Relaxed crystal structures

LuCl3 (C2/m), relaxed in r2SCAN:
{"group": "C2/m", "cell": {"a": 6.724, "b": 11.622, "c": 6.57, "beta": 109.44}, "sites": [["Lu", "4g", 0, 0.1665, 0], ["Cl", "4i", 0.2107, 0, 0.2377], ["Cl", "8j", 0.258, 0.3183, 0.2346]]}

LuCl3 (P63/mmc), relaxed in r2SCAN:
{"group": "P6_3/mmc", "cell": {"a": 7.02, "c": 13.287}, "sites": [["Lu", "2b", 0, 0, 0.25], ["Lu", "2c", "1/3", "2/3", 0.25], ["Cl", "12k", 0.1667, 0.3334, 0.1274]]}

Lu2W3O12 (R32), relaxed in r2SCAN:
{"group": "R32", "cell": {"a": 9.513, "c": 13.533}, "sites": [["Lu", "3a", 0, 0, 0], ["Lu", "3b", 0, 0, 0.5], ["W", "9d", 0.318, 0, 0], ["O", "18f", 0.2342, 0.0877, 0.0804], ["O", "18f", 0.4946, 0.1472, -0.063]]}

Lu2(O2)3 (P63/mmc), relaxed in r2SCAN:
{"group": "P6_3/mmc", "cell": {"a": 6.981, "c": 8.681}, "sites": [["Lu", "2b", 0, 0, 0.25], ["Lu", "2c", "1/3", "2/3", 0.25], ["O", "12k", 0.1665, 0.333, 0.161]]}

LuCl3 (P-31m), relaxed in r2SCAN:
{"group": "P-31m", "cell": {"a": 6.702, "c": 6.289}, "sites": [["Lu", "2c", "1/3", "2/3", 0], ["Cl", "6k", 0.3629, 0, 0.2321]]}
